Relaxed point defects in LiAgY2Te4 (P2/m)

Each is one defect in a periodic cell, named by the atoms that it adds and removes. Nearby atoms may have rearranged, and its site needn't be the most stable one. Unless it was free, the lattice is the bulk crystal's, which may come from another functional.

One Te vacancy (Ag8Li8Te31Y16), relaxed in r2SCAN+rVV10:
63
Lattice="-7.059 8.6069 -7.4434 -14.118 0 -14.8869 -0.009 -17.2139 14.893" pbc="T T T"
Te -19.482 4.417 -17.362
Te -15.849 2.164 -16.098
Te -15.853 6.488 -16.131
Y -17.635 0 -14.831
Li -14.101 4.231 -14.801
Li -14.104 0 -14.743
Te -15.82 0 -12.398
Y -17.588 -2.134 -11.188
Y -10.614 6.443 -11.132
Te -19.443 -4.293 -9.904
Te -12.423 4.19 -9.919
Ag -12.939 -1.34 -9.479
Ag -12.939 1.341 -9.479
Te -15.819 -6.46 -8.685
Te -15.798 -2.113 -8.661
Te -8.795 2.12 -8.688
Te -8.79 6.444 -8.655
Y -17.634 -4.305 -7.452
Li -14.124 -4.341 -7.46
Y -10.641 0 -7.475
Y -10.589 -4.275 -7.431
Y -10.589 4.276 -7.431
Li -7.042 4.376 -7.358
Te -12.411 -6.441 -6.217
Te -12.451 -2.138 -6.222
Te -8.79 -4.296 -4.98
Te -8.816 0 -5.028
Te -15.836 -8.607 -4.945
Y -17.565 -10.82 -3.785
Ag -14.063 -10.751 -3.695
Ag -14.063 -6.462 -3.695
Y -10.529 -6.472 -3.745
Y -10.583 -2.159 -3.734
Ag -7.073 -2.195 -3.749
Ag -7.073 2.195 -3.749
Y -3.555 2.165 -3.688
Te -12.376 -8.607 -2.457
Te -12.384 -4.313 -2.46
Te -5.363 0 -2.462
Te -8.739 -6.493 -1.217
Te -8.76 -2.146 -1.241
Li -14.134 -8.607 -0.01
Y -10.601 -8.607 0.025
Y -10.575 -4.301 -0.009
Li -7.065 -4.266 -0.017
Li -7.046 0 -0.012
Li -7.167 -8.607 0.272
Te -12.408 -10.77 1.235
Te -5.392 -6.468 1.221
Te -5.352 -2.166 1.227
Te -12.367 -15.07 1.27
Te -8.757 -12.879 2.48
Te -8.833 -8.607 2.548
Te -1.731 -4.311 2.463
Y -10.506 -15 3.658
Y -3.524 -6.448 3.71
Ag -7.048 -10.752 3.825
Ag -7.048 -6.461 3.825
Te -5.34 -8.607 4.98
Y -3.534 -8.607 7.445
Te -5.349 -15.05 8.679
Te -5.308 -10.751 8.714
Te -1.698 -12.941 9.923
